Relaxed structures from a DFT study of Si in place of Al at the 180° domain wall on (21-30) in wurtzite AlN

They can include metastable forms and reference structures, such as a clean host or a free molecule. Learned potentials proposed many of the starting structures, and made any amorphous part.

The defect with the wall at one place (Al107N108Si, charge +1), relaxed in r2SCAN+rVV10:
216
Lattice="9.9454 0 0 0 8.2116 0 -0.0002 2.931 27.5021" pbc="T T T"
N 2.645 0.24 0.376
N 7.618 0.24 0.376
Al 4.56 0.252 0.38
Al 9.533 0.252 0.381
N 0.158 1.984 0.717
Al 2.074 1.971 0.718
N 5.131 1.984 0.717
Al 7.046 1.971 0.718
N 2.642 5.526 1.4
Al 4.562 5.529 1.405
N 7.615 5.526 1.4
Al 9.535 5.529 1.406
N 0.172 7.279 1.715
Al 2.059 7.272 1.702
N 5.145 7.279 1.714
Al 7.032 7.272 1.703
N 2.656 2.589 2.393
Al 4.547 2.588 2.384
N 7.629 2.589 2.393
Al 9.52 2.588 2.385
N 0.17 4.342 2.736
Al 2.062 4.346 2.723
N 5.143 4.342 2.734
Al 7.035 4.346 2.723
N 2.652 7.866 3.406
Al 4.549 7.868 3.405
N 7.625 7.866 3.406
Al 9.522 7.868 3.406
Al 2.064 1.412 3.743
N 5.139 1.415 3.748
Al 7.037 1.413 3.743
N 0.166 1.415 3.75
N 2.653 4.93 4.427
Al 4.55 4.931 4.422
N 7.626 4.93 4.428
Al 9.523 4.93 4.425
N 0.167 6.691 4.765
Al 2.066 6.691 4.754
N 5.139 6.691 4.762
Al 7.038 6.691 4.754
N 2.653 1.999 5.444
Al 4.551 1.999 5.434
N 7.626 1.999 5.444
Al 9.524 1.999 5.437
N 0.167 3.758 5.791
Al 2.065 3.759 5.774
N 5.139 3.759 5.784
Al 7.038 3.759 5.774
Al 4.551 7.278 6.448
Al 9.523 7.278 6.45
N 2.652 7.277 6.459
N 7.626 7.277 6.459
N 0.166 0.827 6.804
Al 2.065 0.825 6.787
N 5.139 0.825 6.798
Al 7.036 0.825 6.787
N 2.65 4.345 7.481
Al 4.549 4.346 7.467
N 7.627 4.345 7.48
Al 9.524 4.346 7.474
N 0.166 6.108 7.82
Al 2.064 6.106 7.803
N 5.138 6.105 7.815
Al 7.036 6.106 7.803
N 2.651 1.411 8.493
Al 4.55 1.411 8.48
N 7.623 1.412 8.494
Al 9.519 1.413 8.485
Al 2.066 3.169 8.821
N 5.136 3.172 8.833
Al 7.033 3.171 8.817
N 0.166 3.168 8.854
N 2.649 6.693 9.511
Al 4.548 6.692 9.496
N 7.625 6.693 9.51
Al 9.522 6.699 9.498
Al 7.032 8.45 9.834
Al 2.065 8.453 9.836
N 5.135 8.452 9.85
N 0.165 8.465 9.865
N 2.643 3.751 10.531
Al 4.55 3.756 10.515
N 7.626 3.759 10.526
Al 9.513 3.773 10.517
Al 2.066 5.517 10.85
Al 7.027 5.519 10.848
N 0.167 5.517 10.862
N 5.132 5.515 10.86
N 2.641 9.044 11.544
Al 4.55 9.036 11.534
N 7.627 9.036 11.545
Al 9.515 9.018 11.549
Al 2.077 2.588 11.88
N 5.154 2.587 11.882
Al 7.041 2.579 11.851
N 0.132 2.617 11.979
Al 4.549 6.098 12.546
Al 9.512 6.094 12.53
N 2.643 6.093 12.558
N 7.626 6.098 12.55
N 0.168 7.841 12.897
Al 2.068 7.855 12.886
N 5.131 7.857 12.89
Al 7.025 7.857 12.884
N 2.671 3.173 13.562
Al 4.555 3.168 13.568
N 7.736 3.175 13.565
Si 9.511 3.167 13.569
N 0.139 4.818 13.882
Al 2.075 4.912 13.903
N 5.159 4.915 13.9
Al 7.041 4.944 13.91
Al 9.51 8.449 14.573
N 2.654 8.458 14.578
Al 4.549 8.456 14.588
N 7.635 8.451 14.575
N 0.127 2.057 14.811
Al 2.097 1.995 14.879
N 5.152 1.992 14.881
Al 7.059 1.979 14.899
N 2.633 5.525 15.563
Al 4.559 5.54 15.574
N 7.627 5.535 15.569
Al 9.53 5.543 15.584
N 0.168 7.28 15.888
Al 2.085 7.264 15.911
N 5.128 7.272 15.908
Al 7.043 7.265 15.915
N 2.153 2.579 16.645
Al 0.252 2.614 16.673
Al 5.24 2.599 16.674
N 7.158 2.591 16.658
Al 2.741 4.312 17.011
N 4.655 4.326 16.997
Al 7.716 4.322 17.018
N 9.635 4.337 16.999
Al 0.259 7.871 17.694
N 2.176 7.867 17.678
Al 5.227 7.874 17.7
N 7.149 7.873 17.68
Al 2.757 9.614 17.993
N 4.644 9.626 17.988
Al 7.731 9.616 17.998
N 9.619 9.624 17.973
Al 0.273 4.936 18.685
N 2.161 4.931 18.671
Al 5.24 4.933 18.68
N 7.132 4.937 18.674
Al 2.756 6.689 19.018
N 4.646 6.687 19.013
Al 7.726 6.693 19.019
N 9.619 6.689 19.009
Al 0.268 10.212 19.695
N 2.164 10.209 19.679
Al 5.24 10.213 19.7
N 7.138 10.21 19.683
Al 2.753 3.755 20.037
N 4.65 3.759 20.026
Al 7.724 3.757 20.038
N 9.622 3.758 20.023
Al 0.267 7.276 20.717
N 2.163 7.274 20.704
Al 5.239 7.275 20.719
N 7.136 7.276 20.706
Al 2.75 9.035 21.048
N 4.65 9.036 21.041
Al 7.723 9.036 21.05
N 9.623 9.037 21.036
Al 0.265 4.342 21.729
N 2.163 4.342 21.719
Al 5.238 4.343 21.73
N 7.136 4.343 21.721
Al 2.751 6.102 22.068
N 4.649 6.102 22.061
Al 7.724 6.103 22.069
N 9.622 6.102 22.059
Al 0.264 9.622 22.745
N 2.163 9.621 22.736
Al 5.237 9.622 22.747
N 7.136 9.622 22.738
Al 2.753 3.17 23.08
N 4.649 3.171 23.077
Al 7.725 3.17 23.081
N 9.622 3.171 23.076
Al 0.266 6.688 23.76
N 2.163 6.686 23.755
Al 5.238 6.689 23.761
N 7.136 6.686 23.756
Al 2.753 8.445 24.095
N 4.65 8.447 24.096
Al 7.726 8.445 24.096
N 9.623 8.447 24.094
Al 0.268 3.755 24.779
N 2.16 3.759 24.769
Al 5.24 3.755 24.78
N 7.132 3.759 24.77
Al 2.756 5.513 25.118
N 4.647 5.511 25.11
Al 7.729 5.513 25.118
N 9.62 5.511 25.11
Al 0.271 9.04 25.799
N 2.158 9.033 25.788
Al 5.244 9.04 25.799
N 7.131 9.034 25.788
Al 2.741 10.783 26.097
N 4.661 10.786 26.103
Al 7.713 10.784 26.098
N 9.634 10.786 26.103
Al 0.257 6.13 26.785
N 2.172 6.117 26.786
Al 5.229 6.13 26.785
N 7.145 6.117 26.787
Al 2.743 7.849 27.121
Al 7.716 7.849 27.122
N 4.658 7.861 27.127
N 9.631 7.861 27.127

The defect with the wall at one place (Al107N108Si, charge +1), relaxed in r2SCAN+rVV10:
216
Lattice="9.9454 0 0 0 8.2116 0 -0.0002 2.931 27.5021" pbc="T T T"
N 2.646 0.24 0.376
N 7.619 0.24 0.376
Al 4.561 0.252 0.381
Al 9.534 0.252 0.381
N 0.159 1.984 0.717
Al 2.075 1.971 0.717
N 5.132 1.984 0.717
Al 7.047 1.971 0.717
N 2.642 5.526 1.4
Al 4.563 5.529 1.405
N 7.616 5.526 1.4
Al 9.536 5.529 1.406
N 0.173 7.279 1.715
Al 2.06 7.272 1.703
N 5.146 7.279 1.714
Al 7.033 7.272 1.703
N 2.656 2.589 2.393
Al 4.547 2.588 2.384
N 7.629 2.589 2.393
Al 9.52 2.588 2.385
N 0.171 4.341 2.736
Al 2.063 4.346 2.723
N 5.144 4.342 2.734
Al 7.036 4.346 2.723
N 2.652 7.866 3.407
Al 4.549 7.868 3.405
N 7.625 7.866 3.407
Al 9.522 7.868 3.406
N 0.166 1.415 3.75
Al 2.064 1.412 3.743
N 5.139 1.415 3.748
Al 7.037 1.413 3.743
N 2.652 4.93 4.428
Al 4.55 4.93 4.422
N 7.626 4.93 4.428
Al 9.522 4.93 4.425
N 0.166 6.691 4.765
Al 2.066 6.691 4.754
N 5.139 6.691 4.763
Al 7.038 6.691 4.754
N 2.652 2 5.443
Al 4.55 1.999 5.434
N 7.625 2 5.444
Al 9.523 1.999 5.436
N 0.166 3.758 5.791
Al 2.064 3.759 5.775
N 5.139 3.759 5.785
Al 7.037 3.759 5.774
Al 4.55 7.278 6.448
N 2.651 7.277 6.459
N 7.625 7.277 6.459
Al 9.522 7.278 6.45
N 0.165 0.827 6.803
Al 2.063 0.825 6.787
N 5.138 0.826 6.798
Al 7.035 0.825 6.787
N 2.649 4.344 7.481
Al 4.548 4.346 7.467
N 7.625 4.345 7.48
Al 9.522 4.346 7.474
N 0.164 6.108 7.82
Al 2.063 6.106 7.804
N 5.137 6.105 7.815
Al 7.035 6.105 7.803
N 2.65 1.412 8.492
Al 4.548 1.412 8.479
N 7.622 1.413 8.493
Al 9.517 1.413 8.483
Al 2.064 3.169 8.822
N 5.134 3.172 8.835
Al 7.031 3.171 8.817
N 0.164 3.168 8.854
N 2.647 6.692 9.511
Al 4.545 6.692 9.496
N 7.623 6.692 9.51
Al 9.52 6.698 9.498
Al 7.029 8.45 9.832
Al 2.063 8.453 9.835
N 5.133 8.452 9.848
N 0.163 8.465 9.862
N 2.64 3.751 10.533
Al 4.547 3.756 10.516
N 7.623 3.759 10.527
Al 9.51 3.774 10.517
Al 7.024 5.52 10.848
N 0.164 5.517 10.863
Al 2.063 5.518 10.851
N 5.13 5.516 10.861
N 2.638 9.044 11.541
Al 4.546 9.036 11.531
N 7.624 9.036 11.541
Al 9.511 9.018 11.545
Al 2.075 2.587 11.883
N 5.152 2.585 11.884
Al 7.04 2.578 11.854
N 0.129 2.615 11.979
Al 9.51 6.093 12.533
N 2.639 6.096 12.56
Al 4.547 6.098 12.55
N 7.623 6.101 12.552
N 0.164 7.844 12.893
Al 2.064 7.86 12.884
N 5.128 7.861 12.888
Al 7.021 7.861 12.882
N 2.662 3.168 13.564
Al 4.551 3.169 13.564
N 7.728 3.169 13.564
Si 9.507 3.17 13.563
N 0.129 4.82 13.883
Al 2.074 4.911 13.898
N 5.152 4.918 13.902
Al 7.039 4.942 13.904
Al 9.507 8.441 14.568
N 2.646 8.464 14.574
Al 4.546 8.451 14.584
N 7.628 8.454 14.572
N 0.133 2.062 14.829
Al 2.071 2.004 14.912
N 5.157 1.999 14.908
Al 7.038 1.985 14.936
N 2.65 5.512 15.58
Al 4.545 5.52 15.604
N 7.633 5.516 15.59
Al 9.509 5.52 15.62
N 0.161 7.271 15.881
Al 2.085 7.266 15.901
N 5.123 7.268 15.902
Al 7.041 7.266 15.905
N 2.631 2.593 16.578
Al 4.557 2.611 16.591
N 7.624 2.606 16.582
Al 9.526 2.633 16.594
N 0.167 4.349 16.921
Al 2.081 4.332 16.932
N 5.125 4.342 16.926
Al 7.038 4.334 16.933
Al 0.263 7.871 17.685
N 2.174 7.858 17.671
Al 5.23 7.876 17.692
N 7.148 7.866 17.672
Al 2.744 9.59 18.027
N 4.658 9.61 18.011
Al 7.721 9.594 18.025
N 9.643 9.61 17.99
Al 0.262 4.944 18.719
N 2.181 4.937 18.697
Al 5.228 4.943 18.719
N 7.149 4.939 18.696
Al 2.762 6.684 19.015
N 4.647 6.692 19.013
Al 7.732 6.685 19.013
N 9.62 6.692 19.006
Al 0.274 10.211 19.689
N 2.163 10.211 19.687
Al 5.246 10.211 19.694
N 7.139 10.213 19.685
Al 2.759 3.756 20.034
N 4.65 3.752 20.031
Al 7.73 3.759 20.032
N 9.622 3.752 20.024
Al 0.271 7.281 20.716
N 2.167 7.277 20.702
Al 5.244 7.281 20.719
N 7.141 7.278 20.702
N 4.654 9.039 21.044
N 9.626 9.04 21.037
Al 2.756 9.035 21.054
Al 7.728 9.036 21.053
Al 0.269 4.341 21.732
N 2.166 4.341 21.72
Al 5.242 4.341 21.734
N 7.139 4.341 21.72
Al 2.753 6.102 22.065
N 4.652 6.102 22.058
Al 7.726 6.102 22.065
N 9.625 6.102 22.056
Al 0.266 9.622 22.745
N 2.166 9.622 22.739
Al 5.24 9.622 22.748
N 7.139 9.622 22.739
Al 2.755 3.171 23.081
N 4.652 3.171 23.079
Al 7.728 3.171 23.081
N 9.625 3.171 23.077
Al 0.268 6.688 23.758
N 2.166 6.686 23.754
Al 5.241 6.689 23.76
N 7.139 6.686 23.754
Al 2.756 8.444 24.096
N 4.653 8.447 24.096
Al 7.729 8.444 24.096
N 9.626 8.447 24.094
Al 0.27 3.755 24.78
N 2.162 3.759 24.77
Al 5.243 3.755 24.781
N 7.134 3.759 24.77
Al 2.758 5.513 25.117
N 4.649 5.512 25.11
Al 7.731 5.513 25.117
N 9.621 5.512 25.109
Al 0.273 9.04 25.799
N 2.16 9.033 25.788
Al 5.245 9.04 25.8
N 7.133 9.033 25.788
Al 2.742 10.783 26.098
N 4.663 10.786 26.104
Al 7.715 10.783 26.098
N 9.635 10.786 26.103
Al 0.258 6.13 26.784
N 2.174 6.117 26.786
Al 5.231 6.13 26.785
N 7.147 6.117 26.786
Al 2.744 7.849 27.122
Al 7.717 7.849 27.122
N 4.659 7.861 27.127
N 9.632 7.861 27.127
